Relaxed structures from a DFT study of an adlayer of atomic H on Hf/N-terminated HfN(100)

They can include metastable forms and reference structures, such as a clean host or a free molecule. Learned potentials proposed many of the starting structures, and made any amorphous part.

A slab (H14Hf40N40), relaxed in rev-vdW-DF2 with the first 40 atoms held:
94
Lattice="10.1277 0 0 0 10.1277 0 0 0 22.5" pbc="T T F"
N 0.01 0 6
Hf 5.074 0 6
N 3.048 1.013 6
Hf 8.112 1.013 6
Hf 1.023 2.026 6
N 6.087 2.026 6
Hf 4.061 3.038 6
N 9.125 3.038 6
N 2.035 4.051 6
Hf 7.099 4.051 6
Hf 0.01 5.064 6
N 5.074 5.064 6
Hf 3.048 6.077 6
N 8.112 6.077 6
N 1.023 7.089 6
Hf 6.087 7.089 6
N 4.061 8.102 6
Hf 9.125 8.102 6
Hf 2.035 9.115 6
N 7.099 9.115 6
Hf 0.01 0 8.265
N 5.074 0 8.265
Hf 3.048 1.013 8.265
N 8.112 1.013 8.265
N 1.023 2.026 8.265
Hf 6.087 2.026 8.265
N 4.061 3.038 8.265
Hf 9.125 3.038 8.265
Hf 2.035 4.051 8.265
N 7.099 4.051 8.265
N 0.01 5.064 8.265
Hf 5.074 5.064 8.265
N 3.048 6.077 8.265
Hf 8.112 6.077 8.265
Hf 1.023 7.089 8.265
N 6.087 7.089 8.265
Hf 4.061 8.102 8.265
N 9.125 8.102 8.265
N 2.035 9.115 8.265
Hf 7.099 9.115 8.265
Hf 4.007 3.05 10.54
Hf 7.134 4.073 10.53
Hf 5.055 10.089 10.538
N 3.042 1.022 10.614
Hf 8.163 0.974 10.564
Hf 1.013 2.036 10.581
N 6.091 2.016 10.59
N 9.129 3.04 10.619
N 2.041 4.068 10.612
Hf 0.029 5.068 10.625
N 5.071 5.055 10.631
Hf 3.048 6.103 10.579
N 8.109 6.063 10.63
N 1.031 7.095 10.626
Hf 6.084 7.096 10.565
N 4.057 8.118 10.62
Hf 9.127 8.076 10.623
Hf 2.015 9.135 10.569
N 7.105 9.103 10.624
N 0.002 10.118 10.612
N 1.011 2.054 12.649
N 6.037 7.066 12.648
N 2.025 9.153 12.631
N 5.107 0.073 12.674
N 8.041 1.023 12.708
Hf 6.102 1.99 12.673
N 4.136 3.005 12.681
N 7.066 3.962 12.661
N 0.009 5.108 12.695
N 3.124 6.141 12.664
N 9.116 8.01 12.695
Hf 5.035 5.061 13.01
Hf 2.913 1.036 13.178
Hf 9.258 3.066 13.217
Hf 7.996 5.972 13.222
Hf 1.144 7.145 13.202
Hf 4.046 8.27 13.199
Hf 7.148 8.959 13.226
Hf 2.066 4.097 13.374
Hf 10.097 10.116 13.363
H 6.403 5.468 14.433
H 1.5 0.522 14.501
H 9.606 1.579 14.539
H 2.574 2.513 14.525
H 0.551 3.562 14.54
H 8.578 4.519 14.518
H 3.715 4.616 14.484
H 1.561 5.673 14.541
H 7.581 7.445 14.507
H 2.626 7.696 14.472
H 0.554 8.556 14.521
H 5.59 8.625 14.505
H 3.521 9.747 14.47
H 8.533 9.564 14.558

A slab (H16Hf40N40), relaxed in rev-vdW-DF2 with the first 40 atoms held:
96
Lattice="10.1277 0 0 0 10.1277 0 0 0 22.5" pbc="T T F"
N 0.01 0 6
Hf 5.074 0 6
N 3.048 1.013 6
Hf 8.112 1.013 6
Hf 1.023 2.026 6
N 6.087 2.026 6
Hf 4.061 3.038 6
N 9.125 3.038 6
N 2.035 4.051 6
Hf 7.099 4.051 6
Hf 0.01 5.064 6
N 5.074 5.064 6
Hf 3.048 6.077 6
N 8.112 6.077 6
N 1.023 7.089 6
Hf 6.087 7.089 6
N 4.061 8.102 6
Hf 9.125 8.102 6
Hf 2.035 9.115 6
N 7.099 9.115 6
Hf 0.01 0 8.265
N 5.074 0 8.265
Hf 3.048 1.013 8.265
N 8.112 1.013 8.265
N 1.023 2.026 8.265
Hf 6.087 2.026 8.265
N 4.061 3.038 8.265
Hf 9.125 3.038 8.265
Hf 2.035 4.051 8.265
N 7.099 4.051 8.265
N 0.01 5.064 8.265
Hf 5.074 5.064 8.265
N 3.048 6.077 8.265
Hf 8.112 6.077 8.265
Hf 1.023 7.089 8.265
N 6.087 7.089 8.265
Hf 4.061 8.102 8.265
N 9.125 8.102 8.265
N 2.035 9.115 8.265
Hf 7.099 9.115 8.265
N 3.037 1.009 10.6
Hf 8.083 1.01 10.607
Hf 1.01 2.017 10.6
N 6.076 2.022 10.579
Hf 4.072 3.022 10.629
N 9.103 3.045 10.61
N 2.04 4.037 10.626
Hf 7.085 4.07 10.558
Hf 0.007 5.07 10.577
N 5.083 5.074 10.592
Hf 3.074 6.076 10.609
N 8.119 6.089 10.571
N 1.04 7.075 10.598
Hf 6.102 7.114 10.643
N 4.068 8.103 10.584
Hf 9.134 8.091 10.635
N 7.102 9.12 10.58
N 0.009 10.123 10.636
Hf 5.062 0 10.691
Hf 2.051 9.1 10.651
N 7.092 4.094 12.62
N 0.038 5.02 12.642
N 5.046 0.007 12.72
N 8.134 1.038 12.666
N 0.891 2.078 12.707
N 4.042 3.077 12.691
N 3.092 6 12.668
N 6.13 7.121 12.679
N 9.22 8.104 12.693
N 1.985 9.064 12.708
Hf 2.051 3.98 13.043
Hf 8.938 3.129 13.053
Hf 0 10.118 13.064
Hf 5.215 5.123 13.226
Hf 1.111 6.924 13.258
Hf 3.021 0.99 13.434
Hf 6.04 2.029 13.392
Hf 8.17 6.131 13.376
Hf 4.08 8.095 13.413
Hf 7.117 9.138 13.413
H 1.342 0.469 14.52
H 2.454 2.641 14.515
H 7.649 2.587 14.48
H 5.588 3.635 14.538
H 8.66 4.504 14.479
H 1.61 5.321 14.462
H 6.651 5.585 14.528
H 8.798 9.704 14.511
H 6.607 0.538 14.607
H 4.524 1.541 14.622
H 4.625 6.518 14.553
H 9.766 6.556 14.567
H 2.509 7.493 14.573
H 7.66 7.623 14.607
H 5.6 8.605 14.612
H 3.522 9.608 14.631

A slab (H16Hf40N40), relaxed in rev-vdW-DF2 with the first 40 atoms held:
96
Lattice="10.1277 0 0 0 10.1277 0 0 0 22.5" pbc="T T F"
N 0.01 0 6
Hf 5.074 0 6
N 3.048 1.013 6
Hf 8.112 1.013 6
Hf 1.023 2.026 6
N 6.087 2.026 6
Hf 4.061 3.038 6
N 9.125 3.038 6
N 2.035 4.051 6
Hf 7.099 4.051 6
Hf 0.01 5.064 6
N 5.074 5.064 6
Hf 3.048 6.077 6
N 8.112 6.077 6
N 1.023 7.089 6
Hf 6.087 7.089 6
N 4.061 8.102 6
Hf 9.125 8.102 6
Hf 2.035 9.115 6
N 7.099 9.115 6
Hf 0.01 0 8.265
N 5.074 0 8.265
Hf 3.048 1.013 8.265
N 8.112 1.013 8.265
N 1.023 2.026 8.265
Hf 6.087 2.026 8.265
N 4.061 3.038 8.265
Hf 9.125 3.038 8.265
Hf 2.035 4.051 8.265
N 7.099 4.051 8.265
N 0.01 5.064 8.265
Hf 5.074 5.064 8.265
N 3.048 6.077 8.265
Hf 8.112 6.077 8.265
Hf 1.023 7.089 8.265
N 6.087 7.089 8.265
Hf 4.061 8.102 8.265
N 9.125 8.102 8.265
N 2.035 9.115 8.265
Hf 7.099 9.115 8.265
N 3.041 1.011 10.598
Hf 8.156 0.984 10.595
Hf 1.022 2.026 10.614
N 6.086 2.025 10.604
N 9.132 3.04 10.599
Hf 4.017 3.068 10.594
N 2.042 4.059 10.584
Hf 7.129 4.096 10.595
Hf 0.031 5.065 10.649
N 5.071 5.071 10.598
Hf 3.048 6.098 10.649
N 8.12 6.071 10.584
N 1.023 7.089 10.563
Hf 6.086 7.089 10.614
N 4.054 8.108 10.585
Hf 9.126 8.081 10.649
Hf 2.014 9.114 10.649
N 7.102 9.108 10.598
N 0.003 10.12 10.584
Hf 5.044 10.084 10.594
N 5.103 0.08 12.701
N 8.031 1.041 12.702
N 1.023 2.026 12.657
Hf 6.085 2.024 12.71
N 4.141 3.008 12.703
N 7.071 3.971 12.701
N 0.04 5.046 12.678
N 3.066 6.107 12.679
N 6.087 7.089 12.656
N 9.108 8.072 12.678
N 2.004 9.133 12.678
Hf 2.918 0.987 13.24
Hf 9.254 3.066 13.24
Hf 5.047 5.194 13.241
Hf 7.127 8.986 13.239
Hf 2.08 4.068 13.391
Hf 8.129 6.033 13.39
Hf 1.023 7.09 13.396
Hf 4.045 8.147 13.389
Hf 10.093 10.111 13.39
H 1.492 0.518 14.541
H 0.553 3.533 14.541
H 4.58 6.621 14.541
H 7.594 7.559 14.54
H 9.598 1.58 14.552
H 2.576 2.471 14.552
H 8.65 4.454 14.56
H 3.659 4.588 14.56
H 6.533 5.537 14.553
H 1.559 5.563 14.595
H 9.623 6.554 14.594
H 2.55 7.626 14.594
H 0.486 8.617 14.595
H 5.641 8.643 14.553
H 8.515 9.591 14.559
H 3.525 9.726 14.56

A slab (H16Hf40N40), relaxed in rev-vdW-DF2 with the first 40 atoms held:
96
Lattice="10.1277 0 0 0 10.1277 0 0 0 22.5" pbc="T T F"
N 0.01 0 6
Hf 5.074 0 6
N 3.048 1.013 6
Hf 8.112 1.013 6
Hf 1.023 2.026 6
N 6.087 2.026 6
Hf 4.061 3.038 6
N 9.125 3.038 6
N 2.035 4.051 6
Hf 7.099 4.051 6
Hf 0.01 5.064 6
N 5.074 5.064 6
Hf 3.048 6.077 6
N 8.112 6.077 6
N 1.023 7.089 6
Hf 6.087 7.089 6
N 4.061 8.102 6
Hf 9.125 8.102 6
Hf 2.035 9.115 6
N 7.099 9.115 6
Hf 0.01 0 8.265
N 5.074 0 8.265
Hf 3.048 1.013 8.265
N 8.112 1.013 8.265
N 1.023 2.026 8.265
Hf 6.087 2.026 8.265
N 4.061 3.038 8.265
Hf 9.125 3.038 8.265
Hf 2.035 4.051 8.265
N 7.099 4.051 8.265
N 0.01 5.064 8.265
Hf 5.074 5.064 8.265
N 3.048 6.077 8.265
Hf 8.112 6.077 8.265
Hf 1.023 7.089 8.265
N 6.087 7.089 8.265
Hf 4.061 8.102 8.265
N 9.125 8.102 8.265
N 2.035 9.115 8.265
Hf 7.099 9.115 8.265
N 3.034 1.019 10.595
Hf 8.145 0.988 10.588
Hf 1.022 2.041 10.603
N 6.098 2.004 10.614
Hf 4.044 3.039 10.598
N 9.136 3.049 10.6
N 2.051 4.063 10.592
Hf 7.13 4.059 10.604
N 5.082 5.06 10.643
Hf 3.046 6.094 10.647
N 8.11 6.073 10.597
N 1.018 7.095 10.578
Hf 6.09 7.1 10.647
N 4.048 8.108 10.592
Hf 2.007 9.12 10.612
N 7.098 9.108 10.566
N 0.005 10.122 10.569
Hf 5.053 10.101 10.564
Hf 0.026 5.078 10.652
Hf 9.112 8.09 10.687
N 5.022 0.031 12.635
N 1.024 2.062 12.65
N 8.112 1.034 12.653
N 4.166 2.984 12.709
N 7.067 3.935 12.715
N 0.043 5.078 12.687
N 3.126 6.121 12.698
N 6.023 7.088 12.703
N 9.076 8.091 12.712
N 1.998 9.146 12.652
Hf 6.129 1.913 12.861
Hf 5.098 5.064 13.078
Hf 2.905 1.026 13.215
Hf 9.263 3.09 13.236
Hf 3.992 8.25 13.241
Hf 10.086 0.007 13.377
Hf 2.091 4.095 13.399
Hf 8.108 6.081 13.423
Hf 1.016 7.111 13.401
Hf 7.069 9.105 13.421
H 1.496 0.542 14.522
H 6.489 0.719 14.461
H 9.607 1.609 14.541
H 2.571 2.507 14.547
H 0.568 3.561 14.544
H 3.768 4.605 14.521
H 6.44 5.488 14.519
H 3.489 9.739 14.492
H 8.643 4.494 14.56
H 1.573 5.589 14.606
H 9.623 6.579 14.611
H 7.562 7.584 14.632
H 2.59 7.682 14.553
H 0.503 8.633 14.59
H 5.468 8.645 14.567
H 8.567 9.651 14.609

A slab (H16Hf40N40), relaxed in rev-vdW-DF2 with the first 40 atoms held:
96
Lattice="10.1277 0 0 0 10.1277 0 0 0 22.5" pbc="T T F"
N 0.01 0 6
Hf 5.074 0 6
N 3.048 1.013 6
Hf 8.112 1.013 6
Hf 1.023 2.026 6
N 6.087 2.026 6
Hf 4.061 3.038 6
N 9.125 3.038 6
N 2.035 4.051 6
Hf 7.099 4.051 6
Hf 0.01 5.064 6
N 5.074 5.064 6
Hf 3.048 6.077 6
N 8.112 6.077 6
N 1.023 7.089 6
Hf 6.087 7.089 6
N 4.061 8.102 6
Hf 9.125 8.102 6
Hf 2.035 9.115 6
N 7.099 9.115 6
Hf 0.01 0 8.265
N 5.074 0 8.265
Hf 3.048 1.013 8.265
N 8.112 1.013 8.265
N 1.023 2.026 8.265
Hf 6.087 2.026 8.265
N 4.061 3.038 8.265
Hf 9.125 3.038 8.265
Hf 2.035 4.051 8.265
N 7.099 4.051 8.265
N 0.01 5.064 8.265
Hf 5.074 5.064 8.265
N 3.048 6.077 8.265
Hf 8.112 6.077 8.265
Hf 1.023 7.089 8.265
N 6.087 7.089 8.265
Hf 4.061 8.102 8.265
N 9.125 8.102 8.265
N 2.035 9.115 8.265
Hf 7.099 9.115 8.265
N 0.004 0 10.591
N 3.036 1.007 10.6
Hf 8.13 1.003 10.566
Hf 1.026 2.036 10.583
N 6.087 2.01 10.622
Hf 4.045 3.043 10.625
N 9.127 3.053 10.597
N 2.052 4.051 10.589
Hf 7.114 4.078 10.634
Hf 0.022 5.068 10.605
N 5.083 5.068 10.625
Hf 3.061 6.081 10.613
N 8.113 6.08 10.604
N 1.021 7.088 10.6
N 4.05 8.101 10.572
Hf 2.016 9.109 10.639
N 7.101 9.115 10.566
Hf 5.048 10.091 10.597
Hf 6.093 7.102 10.652
Hf 9.114 8.098 10.678
N 8.113 1.06 12.633
N 1.017 2.038 12.632
N 0.049 5.065 12.65
N 5.028 0.018 12.662
N 4.154 2.962 12.725
N 7.067 3.954 12.736
N 3.07 6.086 12.657
N 6.09 7.131 12.691
N 9.15 8.134 12.721
N 1.949 9.113 12.686
Hf 6.103 1.946 12.867
Hf 10.042 0.116 13.227
Hf 2.903 0.965 13.242
Hf 9.238 3.128 13.218
Hf 5.06 5.19 13.244
Hf 1.067 6.98 13.229
Hf 2.093 4.033 13.36
Hf 8.127 6.112 13.412
Hf 4.033 8.143 13.392
Hf 7.077 9.132 13.421
H 1.399 0.523 14.503
H 6.516 0.758 14.464
H 9.601 1.632 14.484
H 2.543 2.451 14.544
H 0.557 3.554 14.519
H 8.672 4.534 14.546
H 3.655 4.577 14.546
H 1.566 5.543 14.524
H 4.558 6.607 14.543
H 6.544 5.565 14.559
H 9.719 6.587 14.557
H 2.467 7.574 14.552
H 7.602 7.616 14.627
H 5.552 8.654 14.615
H 3.482 9.707 14.566
H 8.638 9.712 14.572

A slab (H18Hf40N40), relaxed in rev-vdW-DF2 with the first 40 atoms held:
98
Lattice="10.1277 0 0 0 10.1277 0 0 0 22.5" pbc="T T F"
N 0.01 0 6
Hf 5.074 0 6
N 3.048 1.013 6
Hf 8.112 1.013 6
Hf 1.023 2.026 6
N 6.087 2.026 6
Hf 4.061 3.038 6
N 9.125 3.038 6
N 2.035 4.051 6
Hf 7.099 4.051 6
Hf 0.01 5.064 6
N 5.074 5.064 6
Hf 3.048 6.077 6
N 8.112 6.077 6
N 1.023 7.089 6
Hf 6.087 7.089 6
N 4.061 8.102 6
Hf 9.125 8.102 6
Hf 2.035 9.115 6
N 7.099 9.115 6
Hf 0.01 0 8.265
N 5.074 0 8.265
Hf 3.048 1.013 8.265
N 8.112 1.013 8.265
N 1.023 2.026 8.265
Hf 6.087 2.026 8.265
N 4.061 3.038 8.265
Hf 9.125 3.038 8.265
Hf 2.035 4.051 8.265
N 7.099 4.051 8.265
N 0.01 5.064 8.265
Hf 5.074 5.064 8.265
N 3.048 6.077 8.265
Hf 8.112 6.077 8.265
Hf 1.023 7.089 8.265
N 6.087 7.089 8.265
Hf 4.061 8.102 8.265
N 9.125 8.102 8.265
N 2.035 9.115 8.265
Hf 7.099 9.115 8.265
N 3.037 1.01 10.591
Hf 8.124 1.004 10.614
Hf 1.023 2.032 10.582
N 6.092 2.023 10.616
Hf 4.051 3.037 10.592
N 9.139 3.046 10.589
N 2.045 4.058 10.574
Hf 7.121 4.062 10.592
Hf 0.026 5.078 10.634
N 5.08 5.054 10.608
N 8.111 6.08 10.602
N 1.025 7.089 10.595
N 4.056 8.104 10.603
Hf 9.113 8.097 10.604
Hf 2.014 9.11 10.603
N 7.093 9.111 10.606
N -0.001 10.126 10.596
Hf 5.066 10.118 10.584
Hf 3.058 6.076 10.66
Hf 6.084 7.087 10.683
N 1.024 2.038 12.636
N 2.018 9.125 12.642
N 5.033 0.052 12.657
N 8.095 1.087 12.674
N 4.085 2.98 12.655
N 7.139 4.003 12.659
N 0.053 5.061 12.671
N 3.116 6.09 12.712
N 6.008 7.057 12.724
N 9.072 8.098 12.696
Hf 6.108 1.994 13.023
Hf 2.923 1.007 13.198
Hf 9.269 3.089 13.218
Hf 4.002 8.223 13.233
Hf 10.121 0.07 13.327
Hf 5.122 4.921 13.25
Hf 2.09 4.055 13.383
Hf 8.073 6.004 13.377
Hf 1.097 7.05 13.36
Hf 7.004 9.143 13.39
H 9.156 8.089 13.752
H 5.664 3.332 14.449
H 1.498 0.533 14.507
H 6.506 0.653 14.498
H 9.645 1.602 14.529
H 2.565 2.466 14.533
H 0.566 3.537 14.534
H 8.652 4.485 14.55
H 0.51 8.625 14.531
H 3.487 9.713 14.485
H 3.678 4.529 14.569
H 6.537 5.465 14.568
H 1.572 5.567 14.603
H 9.634 6.566 14.554
H 7.566 7.588 14.585
H 2.607 7.652 14.554
H 5.466 8.649 14.566
H 8.573 9.657 14.555

A slab (H18Hf40N40), relaxed in rev-vdW-DF2 with the first 40 atoms held:
98
Lattice="10.1277 0 0 0 10.1277 0 0 0 22.5" pbc="T T F"
N 0.01 0 6
Hf 5.074 0 6
N 3.048 1.013 6
Hf 8.112 1.013 6
Hf 1.023 2.026 6
N 6.087 2.026 6
Hf 4.061 3.038 6
N 9.125 3.038 6
N 2.035 4.051 6
Hf 7.099 4.051 6
Hf 0.01 5.064 6
N 5.074 5.064 6
Hf 3.048 6.077 6
N 8.112 6.077 6
N 1.023 7.089 6
Hf 6.087 7.089 6
N 4.061 8.102 6
Hf 9.125 8.102 6
Hf 2.035 9.115 6
N 7.099 9.115 6
Hf 0.01 0 8.265
N 5.074 0 8.265
Hf 3.048 1.013 8.265
N 8.112 1.013 8.265
N 1.023 2.026 8.265
Hf 6.087 2.026 8.265
N 4.061 3.038 8.265
Hf 9.125 3.038 8.265
Hf 2.035 4.051 8.265
N 7.099 4.051 8.265
N 0.01 5.064 8.265
Hf 5.074 5.064 8.265
N 3.048 6.077 8.265
Hf 8.112 6.077 8.265
Hf 1.023 7.089 8.265
N 6.087 7.089 8.265
Hf 4.061 8.102 8.265
N 9.125 8.102 8.265
N 2.035 9.115 8.265
Hf 7.099 9.115 8.265
N 3.042 1.014 10.592
Hf 8.143 0.997 10.589
Hf 1.028 2.031 10.596
N 6.093 2.013 10.62
N 9.133 3.049 10.59
Hf 4.045 3.051 10.623
N 2.048 4.053 10.587
Hf 7.115 4.074 10.613
Hf 0.022 5.07 10.638
N 5.074 5.07 10.617
Hf 3.048 6.086 10.625
N 8.11 6.074 10.612
N 1.017 7.092 10.587
Hf 6.088 7.097 10.642
N 4.052 8.102 10.56
Hf 9.115 8.093 10.602
Hf 2.018 9.111 10.632
N 7.098 9.116 10.576
N 0.008 10.122 10.585
Hf 5.054 10.099 10.584
N 5.044 0.025 12.649
N 8.114 1.066 12.646
N 1.028 2.031 12.646
N 4.16 2.982 12.723
N 7.074 3.963 12.726
N 0.037 5.047 12.669
N 3.054 6.101 12.668
N 6.061 7.116 12.677
N 9.076 8.104 12.688
N 2.016 9.133 12.66
Hf 6.119 1.967 12.862
Hf 2.938 0.985 13.231
Hf 9.255 3.087 13.233
Hf 5.026 5.193 13.241
Hf -0.001 0.066 13.334
Hf 1.083 7.06 13.343
Hf 2.078 4.051 13.377
Hf 8.069 6.012 13.371
Hf 4.034 8.148 13.375
Hf 7.011 9.16 13.378
H 9.145 8.092 13.747
H 1.497 0.533 14.526
H 6.492 0.765 14.461
H 9.627 1.602 14.534
H 2.562 2.471 14.544
H 0.558 3.539 14.539
H 4.55 6.61 14.542
H 9.618 6.567 14.542
H 0.494 8.621 14.536
H 3.51 9.723 14.547
H 8.645 4.495 14.558
H 3.639 4.586 14.554
H 6.517 5.542 14.557
H 1.562 5.564 14.576
H 2.533 7.611 14.581
H 7.572 7.591 14.564
H 5.547 8.665 14.604
H 8.577 9.661 14.554

A slab (H18Hf40N40), relaxed in rev-vdW-DF2 with the first 40 atoms held:
98
Lattice="10.1277 0 0 0 10.1277 0 0 0 22.5" pbc="T T F"
N 0.01 0 6
Hf 5.074 0 6
N 3.048 1.013 6
Hf 8.112 1.013 6
Hf 1.023 2.026 6
N 6.087 2.026 6
Hf 4.061 3.038 6
N 9.125 3.038 6
N 2.035 4.051 6
Hf 7.099 4.051 6
Hf 0.01 5.064 6
N 5.074 5.064 6
Hf 3.048 6.077 6
N 8.112 6.077 6
N 1.023 7.089 6
Hf 6.087 7.089 6
N 4.061 8.102 6
Hf 9.125 8.102 6
Hf 2.035 9.115 6
N 7.099 9.115 6
Hf 0.01 0 8.265
N 5.074 0 8.265
Hf 3.048 1.013 8.265
N 8.112 1.013 8.265
N 1.023 2.026 8.265
Hf 6.087 2.026 8.265
N 4.061 3.038 8.265
Hf 9.125 3.038 8.265
Hf 2.035 4.051 8.265
N 7.099 4.051 8.265
N 0.01 5.064 8.265
Hf 5.074 5.064 8.265
N 3.048 6.077 8.265
Hf 8.112 6.077 8.265
Hf 1.023 7.089 8.265
N 6.087 7.089 8.265
Hf 4.061 8.102 8.265
N 9.125 8.102 8.265
N 2.035 9.115 8.265
Hf 7.099 9.115 8.265
N 3.045 1.01 10.598
Hf 1.008 2.009 10.638
N 6.081 2.029 10.606
Hf 4.046 3.022 10.574
N 9.111 3.04 10.596
N 2.023 4.037 10.611
Hf 7.099 4.053 10.593
Hf 0.011 5.069 10.561
N 5.07 5.069 10.632
Hf 3.043 6.073 10.625
N 8.121 6.087 10.584
N 1.038 7.089 10.575
Hf 6.104 7.115 10.604
N 4.073 8.098 10.578
Hf 9.139 8.108 10.592
Hf 2.057 9.108 10.628
N 7.102 9.123 10.581
N 0.011 10.12 10.601
Hf 5.075 0.004 10.684
Hf 8.099 1.012 10.658
N 0.001 5.066 12.618
N 9.165 8.1 12.638
N 8.124 1.044 12.712
N 0.92 1.997 12.686
N 3.994 3.074 12.69
N 7.094 4.131 12.656
N 3.077 5.994 12.681
N 6.137 7.048 12.679
N 2.071 9.099 12.673
N 5.086 10.123 12.713
Hf 5.113 5.151 13.024
Hf 9.026 3.152 13.219
Hf 1.831 4.01 13.207
Hf 8.249 6.161 13.206
Hf 0.039 10 13.223
Hf 1.083 7.067 13.347
Hf 2.997 0.931 13.383
Hf 6.141 1.988 13.384
Hf 4.091 8.086 13.409
Hf 7.119 9.113 13.404
H 4.062 3.022 13.74
H 2.468 2.597 14.546
H 0.373 3.559 14.491
H 5.494 3.747 14.477
H 8.615 4.66 14.483
H 1.511 5.467 14.526
H 4.655 6.425 14.505
H 9.681 6.582 14.509
H 7.683 7.549 14.544
H 0.539 8.573 14.518
H 1.451 0.442 14.553
H 6.615 0.519 14.624
H 4.555 1.548 14.576
H 7.638 2.601 14.569
H 2.575 7.556 14.591
H 5.613 8.574 14.612
H 3.541 9.6 14.613
H 8.71 9.616 14.551

A slab (H18Hf40N40), relaxed in rev-vdW-DF2 with the first 40 atoms held:
98
Lattice="10.1277 0 0 0 10.1277 0 0 0 22.5" pbc="T T F"
N 0.01 0 6
Hf 5.074 0 6
N 3.048 1.013 6
Hf 8.112 1.013 6
Hf 1.023 2.026 6
N 6.087 2.026 6
Hf 4.061 3.038 6
N 9.125 3.038 6
N 2.035 4.051 6
Hf 7.099 4.051 6
Hf 0.01 5.064 6
N 5.074 5.064 6
Hf 3.048 6.077 6
N 8.112 6.077 6
N 1.023 7.089 6
Hf 6.087 7.089 6
N 4.061 8.102 6
Hf 9.125 8.102 6
Hf 2.035 9.115 6
N 7.099 9.115 6
Hf 0.01 0 8.265
N 5.074 0 8.265
Hf 3.048 1.013 8.265
N 8.112 1.013 8.265
N 1.023 2.026 8.265
Hf 6.087 2.026 8.265
N 4.061 3.038 8.265
Hf 9.125 3.038 8.265
Hf 2.035 4.051 8.265
N 7.099 4.051 8.265
N 0.01 5.064 8.265
Hf 5.074 5.064 8.265
N 3.048 6.077 8.265
Hf 8.112 6.077 8.265
Hf 1.023 7.089 8.265
N 6.087 7.089 8.265
Hf 4.061 8.102 8.265
N 9.125 8.102 8.265
N 2.035 9.115 8.265
Hf 7.099 9.115 8.265
N 3.044 1.002 10.596
Hf 8.127 1.005 10.624
Hf 1.023 2.017 10.598
N 6.08 2.047 10.616
N 9.136 3.038 10.591
Hf 4.031 3.055 10.589
N 2.037 4.055 10.563
Hf 7.119 4.084 10.576
Hf 0.029 5.065 10.631
N 5.072 5.066 10.558
N 8.121 6.079 10.583
N 1.028 7.084 10.584
Hf 6.081 7.084 10.637
N 4.062 8.105 10.584
Hf 9.125 8.09 10.58
Hf 2.026 9.105 10.64
N 7.095 9.111 10.643
Hf 5.058 10.113 10.617
N 10.125 10.123 10.61
Hf 3.059 6.082 10.659
N 1.026 2.003 12.647
N 4.057 3.005 12.649
N 7.133 4.034 12.645
N 5.117 0.1 12.732
N 8.013 1.093 12.718
N 0.049 5.031 12.662
N 3.075 6.074 12.693
N 6.071 7.069 12.672
N 9.113 8.08 12.67
N 2.033 9.11 12.67
Hf 6.063 2.124 12.867
Hf 2.943 0.962 13.236
Hf 9.258 3.067 13.228
Hf 7.044 9.024 13.211
Hf 0.003 0.041 13.337
Hf 8.094 5.972 13.341
Hf 2.081 4.029 13.375
Hf 5.075 5.054 13.401
Hf 1.097 7.032 13.351
Hf 4.053 8.089 13.403
H 9.153 8.034 13.73
H 1.494 0.505 14.529
H 9.634 1.568 14.536
H 2.572 2.434 14.541
H 5.674 3.297 14.465
H 0.551 3.512 14.535
H 8.653 4.458 14.541
H 9.63 6.551 14.539
H 7.592 7.566 14.498
H 0.492 8.611 14.539
H 8.515 9.601 14.499
H 3.588 4.519 14.604
H 1.557 5.545 14.585
H 6.611 5.523 14.59
H 4.58 6.576 14.608
H 2.548 7.583 14.598
H 5.644 8.636 14.558
H 3.525 9.681 14.559

A slab (H20Hf40N40), relaxed in rev-vdW-DF2 with the first 40 atoms held:
100
Lattice="10.1277 0 0 0 10.1277 0 0 0 22.5" pbc="T T F"
N 0.01 0 6
Hf 5.074 0 6
N 3.048 1.013 6
Hf 8.112 1.013 6
Hf 1.023 2.026 6
N 6.087 2.026 6
Hf 4.061 3.038 6
N 9.125 3.038 6
N 2.035 4.051 6
Hf 7.099 4.051 6
Hf 0.01 5.064 6
N 5.074 5.064 6
Hf 3.048 6.077 6
N 8.112 6.077 6
N 1.023 7.089 6
Hf 6.087 7.089 6
N 4.061 8.102 6
Hf 9.125 8.102 6
Hf 2.035 9.115 6
N 7.099 9.115 6
Hf 0.01 0 8.265
N 5.074 0 8.265
Hf 3.048 1.013 8.265
N 8.112 1.013 8.265
N 1.023 2.026 8.265
Hf 6.087 2.026 8.265
N 4.061 3.038 8.265
Hf 9.125 3.038 8.265
Hf 2.035 4.051 8.265
N 7.099 4.051 8.265
N 0.01 5.064 8.265
Hf 5.074 5.064 8.265
N 3.048 6.077 8.265
Hf 8.112 6.077 8.265
Hf 1.023 7.089 8.265
N 6.087 7.089 8.265
Hf 4.061 8.102 8.265
N 9.125 8.102 8.265
N 2.035 9.115 8.265
Hf 7.099 9.115 8.265
N 3.045 1.006 10.611
Hf 1.012 2.021 10.588
N 6.088 2.026 10.595
Hf 4.052 3.02 10.572
N 9.114 3.049 10.608
N 2.03 4.042 10.61
Hf 7.089 4.058 10.611
Hf 0.017 5.071 10.583
N 5.064 5.062 10.616
Hf 3.048 6.074 10.604
N 8.117 6.087 10.586
N 1.032 7.093 10.561
Hf 6.092 7.097 10.644
N 4.073 8.097 10.565
Hf 9.128 8.109 10.574
Hf 2.052 9.11 10.617
N 7.098 9.117 10.581
N 0.011 10.125 10.611
Hf 8.105 1.018 10.661
Hf 5.082 10.124 10.655
N 0.013 5.097 12.632
N 3.053 6.06 12.647
N 9.148 8.104 12.628
N 8.138 1.048 12.711
N 0.891 2.005 12.695
N 4.059 3.002 12.665
N 7.094 4.131 12.668
N 6.109 7.033 12.7
N 2.071 9.093 12.658
N 5.085 10.108 12.696
Hf 9.005 3.214 13.216
Hf 5.006 5.096 13.181
Hf 8.228 6.178 13.208
Hf 0.004 9.956 13.194
Hf 3.091 0.877 13.329
Hf 1.968 4.136 13.294
Hf 1.069 7.087 13.331
Hf 6.153 1.992 13.379
Hf 4.088 8.065 13.39
Hf 7.096 9.11 13.403
H 1.068 1.998 13.732
H 4.023 3.034 13.721
H 1.447 0.458 14.518
H 2.502 2.522 14.495
H 0.41 3.568 14.516
H 5.557 3.623 14.5
H 3.528 4.554 14.479
H 8.605 4.692 14.497
H 4.597 6.472 14.549
H 9.664 6.613 14.507
H 7.67 7.558 14.548
H 0.523 8.585 14.51
H 8.699 9.605 14.54
H 6.611 0.509 14.618
H 4.573 1.507 14.567
H 7.656 2.612 14.572
H 1.53 5.564 14.554
H 2.565 7.565 14.575
H 5.599 8.577 14.613
H 3.562 9.587 14.595
